Relaxed point defects in MnSb2O6 (P321)

Each is one defect in a periodic cell, named by the atoms that it adds and removes. Nearby atoms may have rearranged, and its site needn't be the most stable one. Unless it was free, the lattice is the bulk crystal's, which may come from another functional.

One O vacancy (Mn9O53Sb18, net moment 15 μB), relaxed in r2SCAN+U:
80
Lattice="4.4203 -7.6562 -4.7374 4.4203 7.6562 -4.7374 8.8407 0 4.7374" pbc="T T T"
Sb 7.479 -2.333 -7.123
Sb 11.553 0.021 -7.122
Sb 7.58 2.217 -6.977
O 8.813 -3.392 -6.07
O 11.768 1.731 -6.093
O 5.968 -3.137 -6.03
O 13.008 -0.869 -6.029
O 5.854 1.682 -5.983
O 7.382 -0.802 -5.875
O 10.232 -0.782 -5.891
O 7.602 4.024 -5.926
Sb 8.81 0.081 -4.798
Mn 6.024 -4.808 -4.73
Mn 10.445 -2.782 -4.74
Mn 5.552 -0.03 -4.719
Mn 14.435 0.025 -4.727
Mn 6.064 4.853 -4.731
Mn 10.587 2.879 -4.649
O 8.849 -1.543 -3.651
O 16.218 0.764 -3.663
O 10.245 0.903 -3.661
O 5.781 -6.8 -3.571
O 7.404 0.862 -3.636
O 4.439 6.023 -3.623
O 10.41 -4.49 -3.463
O 7.561 -4.004 -3.474
O 12.995 0.926 -3.453
O 4.429 -4.254 -3.363
O 5.888 -1.711 -3.38
O 11.787 -1.664 -3.42
O 14.72 -1.725 -3.424
O 4.156 0.905 -3.435
O 5.988 3.184 -3.424
O 8.853 3.414 -3.398
O 12.053 3.631 -3.444
O 7.404 5.987 -3.407
Sb 11.913 -5.314 -2.367
Sb 8.84 -5.068 -2.41
Sb 7.51 -2.295 -2.383
Sb 2.704 0.002 -2.353
Sb 11.524 0.029 -2.385
Sb 7.497 2.367 -2.35
Sb 4.42 2.563 -2.386
Sb 11.945 5.335 -2.36
Sb 4.425 -2.577 -2.299
Sb 13.242 -2.537 -2.347
Sb 13.314 2.55 -2.349
Sb 8.864 5.126 -2.339
O 10.302 -5.91 -1.336
O 11.954 -3.599 -1.284
O 8.842 -3.376 -1.346
O 6.024 -3.156 -1.27
O 4.166 -0.898 -1.268
O 12.974 -0.887 -1.297
O 2.962 1.698 -1.318
O 5.903 1.739 -1.321
O 11.787 1.715 -1.344
O 7.555 4.084 -1.282
O 13.263 4.264 -1.309
O 10.426 4.513 -1.294
O 13.283 -6.016 -1.121
O 1.413 -0.818 -1.095
O 7.426 -0.772 -1.123
O 10.24 -0.814 -1.139
O 8.866 1.649 -1.115
O 11.846 6.872 -1.142
Sb 13.251 -7.65 0.001
Mn 5.602 0.011 0.001
Sb 8.856 0.01 0.001
Mn 10.466 2.827 0.003
Mn 10.484 -2.863 0.061
O 8.886 -1.621 1.119
O 7.426 0.805 1.121
O 10.254 0.837 1.128
O 5.924 -1.722 1.326
O 4.153 0.929 1.277
O 8.813 3.421 1.33
O 11.959 3.606 1.287
O 10.498 -4.543 1.394
O 11.805 -1.702 1.369
